Relaxed point defects in HgCd2S3 (Cc)

Each is one defect in a periodic cell, named by the atoms that it adds and removes. Nearby atoms may have rearranged, and its site needn't be the most stable one. Unless it was free, the lattice is the bulk crystal's, which may come from another functional.

One S vacancy (Cd16Hg8S23, charge +2), relaxed in r2SCAN+rVV10:
47
Lattice="5.9931 -6.2182 -6.7756 5.9931 6.2182 -6.7756 8.3714 -6.2182 6.7745" pbc="T T T"
Cd 14.438 -3.12 -10.124
Hg 10.872 -1.044 -10.148
S 9.584 -3.106 -9.38
S 9.584 1.029 -9.404
S 13.252 -1.035 -9.341
Cd 9.871 -3.571 -6.988
Hg 9.868 1.527 -7.009
Cd 16.746 -3.145 -6.758
Cd 13.234 -1.034 -6.835
Hg 13.184 -5.152 -6.664
S 8.347 -5.158 -5.903
S 15.6 -5.212 -5.927
S 11.998 -3.028 -5.886
S 12.012 0.981 -5.901
S 8.345 3.111 -5.887
Hg 11.942 -7.257 -3.474
Cd 8.445 -5.179 -3.373
Cd 15.532 -5.147 -3.403
Cd 4.766 -3.061 -3.414
Cd 4.753 0.993 -3.427
Cd 11.938 1.052 -3.365
Cd 11.948 -3.134 -3.349
Hg 8.319 -1.025 -2.745
S 14.398 -7.254 -2.612
S 14.346 -3.113 -2.564
S 10.808 -9.325 -2.514
S 10.805 -5.196 -2.524
S 7.145 -3.182 -2.516
S 3.591 -1.035 -2.507
S 10.79 -1.039 -2.534
S 7.129 1.111 -2.518
Cd 13.784 -7.233 -0.244
Hg 14.318 -11.43 -0.088
Cd 14.361 -3.094 -0.059
Hg 10.68 -5.143 0.042
Cd 3.522 -1.023 0.029
Cd 10.846 -1.029 0.018
Cd 7.197 -3.146 0.053
S 13.174 -9.345 0.845
S 9.598 -7.28 0.833
S 13.166 -5.126 0.84
S 5.954 -1.059 0.771
S 9.575 -3.042 0.854
S 13.21 -1.052 0.852
Hg 9.562 -7.268 3.382
Cd 9.555 -3.138 3.38
S 8.356 -5.183 4.172

One S vacancy (Cd16Hg8S23, charge -2), loosely relaxed in r2SCAN+rVV10:
47
Lattice="5.9931 -6.2182 -6.7756 5.9931 6.2182 -6.7756 8.3714 -6.2182 6.7745" pbc="T T T"
Hg 10.748 -0.922 -10.031
S 13.205 -1.097 -9.256
S 9.609 1.184 -9.317
S 9.586 -3.063 -9.119
Hg 13.272 -5.235 -7.077
Cd 6.25 -0.745 -6.755
Hg 5.932 -5.091 -6.681
Cd 13.098 -0.994 -6.7
Hg 8.652 0.552 -6.694
Cd 6.048 3.22 -6.701
Cd 9.602 -3.091 -6.54
S 15.646 -5.105 -5.978
S 11.69 0.95 -5.967
S 8.38 -5.243 -5.885
S 12.094 -3.213 -5.941
S 8.429 3.178 -5.91
Hg 8.697 -1.676 -4.423
Cd 11.926 0.973 -3.455
Hg 11.956 -7.258 -3.395
Cd 15.632 -5.153 -3.444
Cd 11.998 -3.087 -3.38
Cd 4.897 -3.039 -3.381
Cd 8.351 3.026 -3.392
Cd 15.596 -9.298 -3.335
Cd 8.308 -5.179 -3.327
Cd 4.884 1.142 -3.291
S 7.334 0.789 -2.795
S 10.785 -9.354 -2.534
S 14.399 -7.198 -2.548
S 10.763 -5.161 -2.54
S 7.234 -3.074 -2.463
S 14.39 -3.129 -2.494
S 10.755 -1.063 -2.546
S 3.641 -0.963 -2.548
Cd 10.891 -9.241 0.003
Hg 10.733 -5.126 0.041
Cd 7.013 -3.259 0.049
Cd 3.642 -1.038 0.001
Cd 10.721 -1.04 -0.042
S 13.321 -9.055 0.82
S 6.052 -1.017 0.819
S 9.556 -7.249 0.863
S 13.141 -5.052 0.916
S 9.478 -3.072 0.896
S 13.11 -0.989 0.896
Hg 9.561 -7.221 3.467
S 8.335 -5.124 4.253

One S vacancy (Cd16Hg8S23, charge -1, atomic moments summing to 0.6 μB), relaxed in r2SCAN+rVV10:
47
Lattice="5.9931 -6.2182 -6.7756 5.9931 6.2182 -6.7756 8.3714 -6.2182 6.7745" pbc="T T T"
Hg 10.736 -0.968 -10.104
S 13.192 -1.082 -9.298
S 9.573 1.098 -9.232
S 9.575 -3.073 -9.12
Hg 13.225 -5.219 -7.005
Cd 13.126 -0.985 -6.744
Cd 6.29 -0.821 -6.67
Cd 6.022 3.201 -6.714
Hg 8.969 0.525 -6.604
Cd 9.545 -3.034 -6.533
S 15.622 -5.116 -5.967
S 12.019 -3.145 -5.951
S 11.753 1.003 -6.021
S 8.382 -5.204 -5.897
S 8.409 3.101 -5.92
Hg 8.507 -1.364 -4.371
Cd 11.931 0.992 -3.491
Cd 15.596 -9.303 -3.355
Cd 15.605 -5.159 -3.431
Cd 11.992 -3.078 -3.388
Cd 8.358 3.038 -3.386
Hg 11.996 -7.261 -3.345
Cd 8.337 -5.184 -3.34
Cd 4.847 -3.098 -3.326
Cd 4.858 1.111 -3.263
S 10.678 -1.048 -2.656
S 7.32 0.811 -2.749
S 7.259 -3.032 -2.571
S 10.791 -9.357 -2.535
S 10.783 -5.159 -2.542
S 14.373 -3.124 -2.502
S 3.631 -0.998 -2.516
S 14.449 -7.213 -2.449
Cd 10.679 -1.028 -0.121
Cd 10.886 -9.259 0.004
Hg 10.785 -5.162 0.038
Cd 7.091 -3.188 -0.023
Cd 3.623 -1.063 0.034
Hg 14.303 -11.331 0.057
S 13.071 -0.999 0.846
S 13.302 -9.113 0.872
S 9.563 -7.254 0.857
S 13.209 -5.112 0.934
S 9.523 -3.085 0.869
S 6.043 -1.027 0.852
Hg 9.564 -7.224 3.459
S 8.324 -5.129 4.23

One Hg vacancy (Cd16Hg7S24, charge -2), relaxed in r2SCAN+rVV10:
47
Lattice="5.9931 -6.2182 -6.7756 5.9931 6.2182 -6.7756 8.3714 -6.2182 6.7745" pbc="T T T"
Hg 10.738 -1.066 -10.39
Cd 14.367 -3.084 -10.166
S 9.595 -3.106 -9.31
S 13.169 -1.022 -9.328
S 9.622 1.036 -9.332
Cd 13.189 -1.022 -6.801
Hg 9.532 1.041 -6.773
Hg 13.163 -5.181 -6.735
Cd 9.529 -3.215 -6.745
S 8.232 -5.188 -6.001
S 8.377 -1.07 -5.951
S 15.599 -5.187 -5.937
S 11.965 -3.072 -5.923
S 11.99 1.036 -5.916
S 8.375 3.147 -5.934
Cd 8.378 -5.201 -3.524
Cd 4.776 -3.111 -3.536
Cd 15.595 -5.187 -3.388
Cd 11.994 -3.102 -3.371
Hg 8.362 -1.07 -3.375
Cd 4.753 1.021 -3.39
Cd 12.085 1.035 -3.358
Hg 11.97 -7.269 -3.336
S 7.174 1.052 -2.552
S 10.762 -9.37 -2.526
S 14.409 -7.258 -2.529
S 10.759 -5.161 -2.538
S 7.167 -3.161 -2.545
S 14.391 -3.128 -2.537
S 3.61 -1.072 -2.545
S 10.795 -1.023 -2.54
Cd 10.915 -9.342 0.05
Cd 14.293 -7.376 0.042
Cd 7.198 -3.123 -0.011
Cd 14.302 -3.001 0.032
Cd 10.911 -1.021 0.03
Cd 3.538 -0.936 0.013
Hg 10.765 -5.196 0.064
S 13.302 -0.817 0.703
S 13.283 -9.526 0.765
S 13.223 -5.181 0.836
S 5.973 -1.071 0.843
S 9.584 -7.311 0.857
S 9.594 -3.057 0.856
Cd 9.538 -3.195 3.424
Hg 9.469 -7.099 3.477
S 8.358 -5.127 4.453

One Cd vacancy (Cd15Hg8S24, charge -2), relaxed in r2SCAN+rVV10:
47
Lattice="5.9931 -6.2182 -6.7756 5.9931 6.2182 -6.7756 8.3714 -6.2182 6.7745" pbc="T T T"
Cd 14.328 -2.977 -10.123
Hg 10.968 -1.061 -10.06
S 13.336 -0.807 -9.387
S 9.578 -3.116 -9.318
S 9.58 1.028 -9.34
Cd 13.177 -1.029 -6.906
Hg 13.083 -5.185 -6.774
Cd 9.535 -3.192 -6.751
Cd 6.004 -1.05 -6.766
Hg 9.558 1.032 -6.757
Cd 5.988 3.129 -6.755
Hg 6.174 -5.19 -6.659
S 15.557 -5.18 -5.941
S 11.972 -3.052 -5.928
S 8.393 -1.066 -5.907
S 12.003 1.027 -5.932
S 8.39 3.148 -5.92
S 8.461 -5.186 -5.719
Cd 15.56 -5.2 -3.395
Cd 11.915 -3.17 -3.359
Cd 4.789 1.029 -3.384
Cd 11.947 1.021 -3.399
Hg 11.876 -7.111 -3.32
Cd 4.906 -3.145 -3.349
Hg 8.214 -1.213 -3.268
S 10.542 -5.136 -2.664
S 10.774 -9.337 -2.556
S 7.282 -3.403 -2.618
S 10.755 -1.041 -2.556
S 7.211 1.069 -2.583
S 14.364 -7.27 -2.543
S 14.347 -3.135 -2.537
S 3.63 -1.071 -2.546
Hg 10.764 -5.172 -0.184
Cd 7.176 -3.133 -0.136
Cd 10.772 -9.325 -0.012
Cd 10.768 -1.037 -0.018
Cd 3.558 -0.946 0.015
S 9.575 -7.252 0.826
S 13.172 -5.186 0.84
S 9.561 -3.103 0.833
S 5.99 -1.101 0.837
S 13.159 -9.331 0.854
S 13.149 -1.031 0.855
Hg 9.556 -7.241 3.394
Cd 9.56 -3.125 3.365
S 8.35 -5.168 4.258

One interstitial S atom (Cd16Hg8S25, charge -2), loosely relaxed in r2SCAN+rVV10:
49
Lattice="5.9931 -6.2182 -6.7756 5.9931 6.2182 -6.7756 8.3714 -6.2182 6.7745" pbc="T T T"
Hg 10.642 -1.093 -10.069
Cd 14.146 -3.235 -9.978
S 9.42 -3.245 -9.769
S 13.152 -0.971 -9.342
S 9.608 1.055 -9.245
S 12.145 -4.313 -8.408
Cd 10.116 -3.342 -7.18
Hg 6.106 -5.2 -6.808
Cd 6.288 -1.057 -6.848
Cd 13.126 -1.042 -6.782
Cd 6.223 3.129 -6.67
Hg 13.526 -4.984 -6.538
Hg 9.4 0.971 -6.532
S 8.702 -1.464 -6.306
S 8.542 -5.118 -6.088
S 8.62 3.367 -5.972
S 11.967 1.046 -5.922
S 15.837 -5.157 -5.769
S 12.137 -2.927 -5.478
S 7.564 0.823 -4.325
Cd 4.986 0.957 -3.699
Cd 8.42 -5.258 -3.578
Hg 11.788 -7.339 -3.454
Cd 4.751 -3.177 -3.474
Hg 8.225 -1.26 -3.378
Cd 11.864 0.974 -3.407
Cd 15.578 -5.208 -3.234
Cd 12 -3.017 -3.036
S 3.677 -1.012 -2.747
S 14.264 -7.261 -2.609
S 10.744 -5.177 -2.606
S 7.139 -3.295 -2.56
S 10.645 -9.407 -2.515
S 14.462 -3.093 -2.436
S 10.658 -0.992 -2.401
Cd 3.796 -0.906 -0.224
Cd 10.895 -9.273 -0.006
Hg 10.78 -5.194 -0.032
Cd 7.096 -3.111 -0.011
Cd 10.868 -1.076 0.1
S 13.225 -5.213 0.51
S 9.514 -3.111 0.716
S 13.291 -9.281 0.777
S 9.582 -7.271 0.784
S 6.114 -0.964 0.82
S 13.275 -1.043 0.845
Cd 9.389 -3.09 3.254
Hg 9.571 -7.247 3.354
S 8.295 -5.189 4.164

One interstitial S atom (Cd16Hg8S25, charge -1, atomic moments summing to 0.7 μB), relaxed in r2SCAN+rVV10:
49
Lattice="5.9931 -6.2182 -6.7756 5.9931 6.2182 -6.7756 8.3714 -6.2182 6.7745" pbc="T T T"
Hg 10.739 -1.019 -10.111
S 9.456 -3.139 -9.623
S 13.212 -0.953 -9.389
S 9.629 1.068 -9.244
S 12.374 -4.271 -8.502
Cd 10.019 -3.294 -7.126
Hg 6.068 -5.169 -6.811
Cd 13.143 -1.055 -6.845
Cd 6.165 -1.019 -6.765
Cd 6.132 3.11 -6.723
Hg 9.385 0.972 -6.565
Hg 13.465 -5.206 -6.532
S 8.604 -1.373 -6.199
S 8.522 -5.121 -6.096
S 11.957 1.015 -5.969
S 8.544 3.283 -6
S 15.806 -5.191 -5.8
S 12.085 -3.001 -5.652
S 7.396 0.778 -4.068
Cd 8.409 -5.188 -3.579
Cd 4.8 1.003 -3.618
Cd 11.941 1.006 -3.458
Hg 11.867 -7.326 -3.372
Cd 4.778 -3.145 -3.45
Hg 8.498 -1.311 -3.43
Cd 8.296 3.07 -3.355
Cd 15.619 -5.213 -3.266
Cd 12.026 -3.086 -3.178
S 3.642 -1.025 -2.686
S 10.744 -5.178 -2.622
S 7.161 -3.222 -2.57
S 10.705 -9.418 -2.527
S 14.305 -7.236 -2.547
S 14.449 -3.117 -2.491
S 10.809 -1.013 -2.442
Cd 3.746 -0.944 -0.168
Hg 10.71 -5.195 -0.064
Cd 10.843 -9.299 -0.004
Cd 7.129 -3.149 -0.031
Cd 10.87 -1.088 0.077
S 13.144 -5.181 0.593
S 13.241 -9.288 0.798
S 9.561 -7.284 0.788
S 9.527 -3.099 0.768
S 13.272 -1.039 0.831
S 6.06 -1.05 0.855
Cd 9.429 -3.06 3.304
Hg 9.551 -7.245 3.356
S 8.337 -5.168 4.169

One interstitial Hg atom (Cd16Hg9S24, charge +2), relaxed in r2SCAN+rVV10:
49
Lattice="5.9931 -6.2182 -6.7756 5.9931 6.2182 -6.7756 8.3714 -6.2182 6.7745" pbc="T T T"
Hg 10.695 -0.998 -10.155
S 9.494 1.066 -9.369
S 9.527 -3.093 -9.339
S 13.131 -1.047 -9.345
Hg 14.307 -5.201 -7.601
Cd 13.245 -1.005 -6.853
Hg 6.016 -5.175 -6.796
Cd 9.387 -3.031 -6.85
Hg 9.698 1.08 -6.828
S 8.343 -0.934 -6.038
S 8.315 3.039 -6.01
S 8.437 -5.178 -5.935
Hg 11.922 -5.206 -5.875
S 12.048 1.031 -5.937
S 15.804 -5.189 -5.791
S 11.775 -2.857 -5.801
Hg 8.342 -1.251 -3.573
Cd 8.331 3.2 -3.532
Cd 8.322 -5.209 -3.407
Cd 4.738 -3.124 -3.41
Cd 4.587 1.031 -3.392
Cd 11.948 1.027 -3.414
Cd 15.418 -5.176 -3.22
Cd 11.852 -2.995 -3.2
Hg 11.825 -7.34 -3.035
S 7.12 1.021 -2.836
S 3.551 -1.073 -2.568
S 10.634 -9.457 -2.466
S 14.292 -7.287 -2.541
S 10.704 -5.142 -2.528
S 7.118 -3.159 -2.542
S 14.263 -3.087 -2.536
S 10.652 -0.931 -2.47
Cd 3.394 -1.11 -0.079
Cd 14.309 -7.186 -0.01
Cd 14.296 -3.171 -0.005
Cd 7.241 -3.124 -0.043
Cd 10.932 -1.106 0.047
Cd 10.916 -9.261 0.06
Hg 10.668 -5.175 0.064
S 13.267 -9.299 0.854
S 9.567 -7.31 0.854
S 13.092 -5.183 0.868
S 9.566 -3.041 0.859
S 13.275 -1.049 0.855
S 5.754 -1.321 1.014
Hg 9.492 -7.238 3.418
Cd 9.518 -3.106 3.382
S 8.325 -5.153 4.21

S in place of one Cd atom (Cd15Hg8S25, charge +2), loosely relaxed in r2SCAN+rVV10:
48
Lattice="5.9931 -6.2182 -6.7756 5.9931 6.2182 -6.7756 8.3714 -6.2182 6.7745" pbc="T T T"
Hg 11.01 -1.514 -10.323
Cd 14.404 -3.089 -10.12
S 9.652 1.616 -9.488
S 9.594 -3.267 -9.296
S 13.213 -1.006 -9.306
Hg 13.132 -5.161 -6.817
Cd 9.644 -3.122 -6.759
Cd 16.738 -3.099 -6.819
Cd 13.153 -1.047 -6.777
Hg 5.981 -5.127 -6.621
Hg 9.598 1.01 -6.23
S 8.443 -5.218 -6.001
S 15.586 -5.172 -5.998
S 12.003 -3.094 -5.903
S 8.377 -1.107 -5.934
S 12.047 1.045 -5.898
S 8.341 3.126 -5.914
Cd 8.418 -5.193 -3.465
Cd 15.401 -5.085 -3.533
Hg 12.046 -7.252 -3.375
Cd 11.897 -3.099 -3.371
Cd 4.831 0.897 -3.427
S 4.57 -2.98 -3.324
Hg 8.353 -1.128 -3.294
Cd 12.034 1.064 -3.344
S 10.806 -9.317 -2.568
S 14.496 -7.207 -2.557
S 10.785 -5.203 -2.575
S 3.528 -1.255 -2.613
S 10.798 -0.991 -2.559
S 7.201 1.033 -2.593
S 7.214 -3.199 -2.523
S 14.303 -3.104 -2.515
Cd 14.375 -7.198 -0.036
Hg 10.742 -5.135 -0.036
Cd 7.208 -3.107 -0.021
Cd 14.325 -3.127 0.003
Cd 10.734 -1.043 -0.039
Cd 3.644 -1.099 0.086
S 13.121 -9.244 0.827
S 9.575 -7.245 0.797
S 13.156 -5.191 0.842
S 6.024 -1.052 0.821
S 13.138 -1.03 0.809
S 9.578 -3.085 0.851
Hg 9.185 -7.209 3.254
Cd 9.599 -3.092 3.358
S 8.416 -5.101 4.329

S in place of one Cd atom (Cd15Hg8S25, charge +1, atomic moments summing to 0.7 μB), relaxed in r2SCAN+rVV10:
48
Lattice="5.9931 -6.2182 -6.7756 5.9931 6.2182 -6.7756 8.3714 -6.2182 6.7745" pbc="T T T"
Hg 10.999 -1.509 -10.347
Cd 14.364 -3.134 -10.077
S 9.586 -3.272 -9.312
S 13.2 -1.011 -9.307
S 9.473 1.569 -9.19
Hg 13.155 -5.181 -6.786
Cd 9.628 -3.1 -6.766
Cd 13.164 -1.05 -6.777
Hg 6.008 -5.083 -6.657
Hg 9.645 1.086 -6.402
S 8.457 -5.19 -5.966
S 15.612 -5.137 -6.011
S 8.42 -1.038 -5.982
S 11.998 -3.099 -5.916
S 8.314 3.143 -5.848
Cd 15.488 -5.072 -3.53
Hg 12.076 -7.273 -3.381
Cd 8.428 -5.182 -3.431
Cd 11.87 -3.113 -3.381
Hg 8.377 -1.14 -3.362
Cd 4.794 0.847 -3.406
Cd 12.021 1.08 -3.385
S 4.304 -2.95 -3.082
S 10.784 -9.318 -2.592
S 14.514 -7.192 -2.603
S 10.804 -5.232 -2.565
S 7.203 -3.184 -2.619
S 10.812 -0.979 -2.575
S 7.17 0.987 -2.573
S 14.267 -3.123 -2.534
S 3.363 -1.179 -2.431
Cd 10.886 -9.325 -0.061
Cd 14.402 -7.236 -0.075
Cd 7.259 -3.111 -0.137
Hg 10.769 -5.162 -0.01
Cd 14.328 -3.137 -0.013
Cd 10.753 -1.015 -0.05
Cd 3.646 -1.084 0.188
S 13.217 -9.242 0.796
S 9.596 -7.291 0.765
S 6.096 -5.148 0.846
S 9.609 -3.078 0.819
S 6.059 -1.094 0.816
S 13.164 -1.019 0.785
S 13.186 -5.219 0.855
Hg 9.173 -7.234 3.222
Cd 9.583 -3.101 3.33
S 8.405 -5.117 4.273

Hg in place of one S atom (Cd16Hg9S23, charge -2), relaxed in r2SCAN+rVV10:
48
Lattice="5.9931 -6.2182 -6.7756 5.9931 6.2182 -6.7756 8.3714 -6.2182 6.7745" pbc="T T T"
Hg 10.846 -0.868 -9.99
S 9.658 -3.094 -9.315
S 13.264 -1.062 -9.222
S 9.57 1.101 -9.175
Hg 13.15 -5.137 -6.992
Cd 9.72 -3.451 -6.845
Cd 16.676 -3.084 -6.824
Hg 5.994 -5.102 -6.67
Cd 13.078 -0.886 -6.687
Hg 8.212 0.534 -6.721
Cd 5.956 3.173 -6.718
S 8.443 -5.452 -5.909
S 15.517 -5.114 -5.898
S 12.018 -3.078 -5.897
S 8.348 3.121 -5.93
Hg 7.842 -2.286 -5.238
Hg 9.638 -0.265 -4.418
Hg 11.807 -7.241 -3.482
Cd 15.647 -9.242 -3.413
Cd 8.316 -5.157 -3.356
Cd 15.615 -5.203 -3.361
Cd 4.807 -3.166 -3.372
Cd 4.892 1.059 -3.431
Cd 12.218 1.157 -3.434
Cd 8.314 3.045 -3.418
Cd 11.994 -3.075 -3.343
S 14.262 -7.255 -2.71
S 7.271 0.88 -2.682
S 10.748 -9.357 -2.571
S 10.74 -5.125 -2.555
S 7.211 -3.018 -2.618
S 3.657 -1.016 -2.625
S 14.403 -3.15 -2.499
S 11.231 -0.932 -2.318
Cd 14.307 -7.176 -0.162
Cd 7.193 -3.077 -0.094
Cd 3.646 -1.234 -0.112
Hg 10.641 -5.147 0.038
Cd 10.809 -0.92 0.123
S 13.058 -9.246 0.813
S 13.047 -5.121 0.816
S 5.973 -5.026 0.834
S 9.563 -2.995 0.837
S 6.005 -0.999 0.757
S 9.513 -7.259 0.869
S 13.198 -0.983 0.985
Hg 9.566 -7.271 3.46
S 8.56 -5.085 4.299

Hg in place of one S atom (Cd16Hg9S23, charge -4), loosely relaxed in r2SCAN+rVV10:
48
Lattice="5.9931 -6.2182 -6.7756 5.9931 6.2182 -6.7756 8.3714 -6.2182 6.7745" pbc="T T T"
Cd 14.316 -2.975 -10.283
Hg 10.789 -0.903 -10.322
S 9.604 -3.112 -9.471
S 9.557 1.01 -9.215
S 13.004 -1.211 -8.987
Hg 6.519 -5.059 -7.357
Hg 13.268 -5.098 -6.884
Cd 9.663 -3.908 -6.946
Cd 6.182 -1.216 -6.791
Cd 6.162 3.286 -6.753
Cd 12.937 -0.997 -6.46
Hg 8.56 1.109 -6.392
S 8.525 -1.766 -6.026
S 11.532 1.002 -6.011
S 15.645 -5.17 -5.921
S 8.447 3.978 -5.909
S 12.021 -3.204 -5.76
Hg 8.149 -5.613 -5.27
Cd 4.791 -3.346 -3.558
Hg 8.279 -1.277 -3.603
Cd 11.649 1 -3.506
Hg 11.818 -7.134 -3.414
Cd 15.623 -5.218 -3.377
Cd 4.842 1.05 -3.441
Cd 11.954 -3.177 -3.247
S 3.683 -1.129 -2.812
Cd 8.269 -5.226 -2.701
S 7.297 0.999 -2.665
S 14.356 -7.263 -2.565
S 10.691 -9.308 -2.544
S 14.399 -3.139 -2.527
S 10.685 -1.104 -2.522
S 7.001 -3.08 -2.271
S 10.795 -5.176 -2.24
Cd 4.051 -0.439 -0.343
Cd 10.745 -9.26 0.004
Cd 10.736 -1.078 0.018
Cd 7.095 -3.352 0.278
Hg 11.037 -5.296 0.398
S 13.106 -9.349 0.731
S 13.11 -0.983 0.718
S 9.474 -7.245 0.795
S 13.491 -5.193 0.786
S 9.583 -3.184 0.773
S 6.254 -1.072 0.902
Cd 9.582 -3.08 3.328
Hg 9.587 -7.211 3.455
S 8.149 -5.15 3.615

Hg in place of one S atom (Cd16Hg9S23, charge -1, atomic moments summing to 0.6 μB), relaxed in r2SCAN+rVV10:
48
Lattice="5.9931 -6.2182 -6.7756 5.9931 6.2182 -6.7756 8.3714 -6.2182 6.7745" pbc="T T T"
Cd 14.332 -3.023 -10.188
Hg 10.78 -0.912 -10.093
S 9.625 -3.133 -9.403
S 13.189 -0.992 -9.246
S 9.552 1.081 -9.203
Cd 9.729 -3.513 -6.954
Cd 6.222 -0.882 -6.936
Hg 13.165 -5.149 -6.754
Hg 5.955 -5.083 -6.711
Cd 13.096 -0.888 -6.711
Cd 6.014 3.217 -6.748
Hg 8.72 0.539 -6.638
S 11.788 1.094 -5.981
S 8.417 -5.457 -5.931
S 15.6 -5.09 -5.936
S 11.96 -3.037 -5.911
S 8.378 3.14 -5.925
Hg 7.918 -2.416 -5.215
Hg 9.025 -0.141 -3.935
Cd 4.857 1.007 -3.482
Cd 12.109 1.102 -3.497
Hg 11.89 -7.253 -3.409
Cd 8.338 -5.145 -3.362
Cd 15.606 -5.145 -3.411
Cd 4.827 -3.178 -3.369
Cd 11.958 -3.084 -3.37
S 14.365 -7.236 -2.671
S 10.764 -9.356 -2.566
S 10.757 -5.147 -2.559
S 7.218 -3.019 -2.571
S 3.651 -1.042 -2.62
S 14.361 -3.121 -2.527
S 7.174 1.121 -2.51
S 11.007 -0.956 -2.444
Cd 3.69 -1.212 -0.1
Cd 10.796 -9.258 -0.041
Hg 10.776 -5.187 0.032
Cd 7.143 -3.197 -0.047
Cd 10.736 -0.983 0.052
S 13.18 -9.155 0.815
S 9.533 -7.248 0.841
S 13.216 -5.154 0.769
S 9.555 -3.086 0.803
S 6.045 -1.059 0.808
S 13.139 -0.98 0.887
Cd 9.601 -3.081 3.331
Hg 9.567 -7.256 3.43
S 8.452 -5.118 4.253

Cd in place of one S atom (Cd17Hg8S23, charge +4), loosely relaxed in r2SCAN+rVV10:
48
Lattice="5.9931 -6.2182 -6.7756 5.9931 6.2182 -6.7756 8.3714 -6.2182 6.7745" pbc="T T T"
Hg 10.923 -1.155 -10.238
Cd 14.472 -3.127 -10.066
S 9.635 0.955 -9.513
S 9.577 -3.126 -9.443
S 13.256 -1.035 -9.391
Hg 9.533 1.654 -7.233
Cd 9.861 -3.69 -7.099
Cd 13.325 -0.976 -6.922
Hg 13.224 -5.432 -6.698
S 8.297 -5.136 -5.926
S 15.556 -5.122 -5.946
S 11.955 -3.015 -5.895
S 11.837 0.983 -5.944
S 8.293 3.136 -5.816
Cd 10.659 -1.034 -5.056
Cd 4.716 0.96 -3.457
Cd 8.461 -5.196 -3.43
Cd 15.557 -5.146 -3.416
Cd 4.767 -3.082 -3.437
Hg 12.015 -7.213 -3.341
Cd 12.056 1.171 -3.274
Cd 12.047 -3.229 -3.205
Hg 8.065 -1.049 -2.703
S 14.452 -7.25 -2.615
S 10.702 -1.018 -2.557
S 10.821 -9.289 -2.497
S 10.768 -5.199 -2.492
S 7.123 -3.266 -2.484
S 14.417 -3.112 -2.531
S 3.623 -1.069 -2.488
S 7.085 1.16 -2.482
Cd 13.832 -7.218 -0.251
Hg 14.267 -11.379 -0.093
Cd 10.781 -9.298 0.021
Cd 14.318 -3.072 -0.029
Cd 3.429 -1.009 0.022
Hg 10.713 -5.136 0.077
Cd 7.109 -3.074 0.056
Cd 10.737 -1.016 0.184
S 13.18 -9.311 0.841
S 13.171 -5.129 0.829
S 9.485 -3.073 0.824
S 13.141 -1.019 0.779
S 9.594 -7.253 0.855
S 5.826 -1.078 0.876
Hg 9.622 -7.287 3.386
Cd 9.547 -3.144 3.352
S 8.425 -5.209 4.178

Cd in place of one S atom (Cd17Hg8S23, charge -2), loosely relaxed in r2SCAN+rVV10:
48
Lattice="5.9931 -6.2182 -6.7756 5.9931 6.2182 -6.7756 8.3714 -6.2182 6.7745" pbc="T T T"
Hg 10.572 -1.006 -10.035
S 9.487 1.145 -9.388
S 13.092 -1.171 -9.262
S 9.501 -3.111 -9.065
Hg 13.168 -5.215 -7.114
Hg 8.007 0.929 -6.896
Cd 16.833 -3.214 -6.848
Cd 13.293 -1.264 -6.729
Cd 6.231 -1.104 -6.569
Hg 6.158 -5.262 -6.503
Cd 9.234 -2.758 -6.458
Hg 10.461 -0.12 -6.197
S 15.533 -5.207 -6.014
S 11.932 -3.266 -6.006
S 8.277 3.434 -5.963
S 8.54 -5.171 -5.793
Cd 8.174 -1.367 -4.231
Cd 15.481 -5.251 -3.47
Cd 11.881 -3.145 -3.469
Cd 8.315 3.032 -3.5
Cd 4.787 -3.095 -3.418
Cd 4.75 1.161 -3.385
Cd 15.53 -9.364 -3.34
Hg 11.934 -7.251 -3.289
Cd 8.294 -5.305 -3.265
Cd 12.032 0.932 -3.286
S 7.234 0.813 -2.858
S 10.587 -1.08 -2.727
S 10.722 -9.42 -2.608
S 14.267 -3.172 -2.556
S 3.626 -0.991 -2.578
S 14.335 -7.3 -2.458
S 10.705 -5.184 -2.459
S 7.168 -3.146 -2.537
Cd 10.79 -0.977 -0.215
Cd 3.712 -0.945 -0.067
Cd 14.232 -3.108 0.018
Cd 7.229 -3.005 -0.034
Hg 10.59 -5.14 0.166
S 13.198 -9.353 0.811
S 9.688 -7.413 0.878
S 13.036 -5.194 0.875
S 9.63 -2.933 0.908
S 6.045 -1.001 0.876
S 13.071 -1.041 0.893
S 6.846 -5.189 1.101
Hg 9.517 -7.286 3.461
S 8.417 -5.209 4.425

Cd in place of one S atom (Cd17Hg8S23, charge -4), relaxed in r2SCAN+rVV10:
48
Lattice="5.9931 -6.2182 -6.7756 5.9931 6.2182 -6.7756 8.3714 -6.2182 6.7745" pbc="T T T"
Hg 10.814 -1.065 -10.056
S 9.759 1.128 -9.481
S 13.301 -1.13 -9.288
S 9.718 -3.186 -9.218
Hg 8.509 0.345 -7.064
Cd 6.135 -1.165 -6.86
Hg 13.021 -4.918 -6.841
Cd 16.651 -3.201 -6.805
Cd 8.991 -2.534 -6.657
Cd 13.142 -1.026 -6.741
Cd 6.102 3.007 -6.745
Hg 6.058 -5.231 -6.549
S 8.503 3.011 -6.012
S 15.499 -5.221 -5.88
S 8.503 -5.03 -5.913
S 11.767 -2.98 -5.873
S 12.122 1.054 -5.743
Cd 10.049 -0.487 -4.841
Hg 7.402 -1.239 -4.355
Hg 11.889 -7.245 -3.481
Cd 4.973 -3.034 -3.48
Cd 8.38 2.988 -3.506
Cd 15.748 -9.271 -3.356
Cd 8.382 -5.225 -3.392
Cd 12.054 -3.078 -3.357
Cd 4.946 1.027 -3.43
Cd 15.701 -5.261 -3.348
Cd 12.315 1.14 -3.211
S 14.311 -7.296 -2.681
S 10.785 -9.37 -2.561
S 10.797 -5.133 -2.551
S 14.458 -3.187 -2.537
S 3.702 -1.026 -2.535
S 7.313 0.946 -2.516
S 7.245 -3.262 -2.368
S 11.077 -0.947 -2.409
Hg 10.752 -5.117 0.03
Cd 3.484 -1.011 0.036
Cd 7.125 -3.061 0.099
Cd 10.813 -0.984 0.086
S 13.045 -9.371 0.732
S 9.576 -7.29 0.813
S 13.153 -5.248 0.786
S 5.934 -0.958 0.768
S 9.563 -3.034 0.889
S 13.237 -1.154 0.872
Hg 9.658 -7.303 3.38
S 8.674 -5.147 4.362
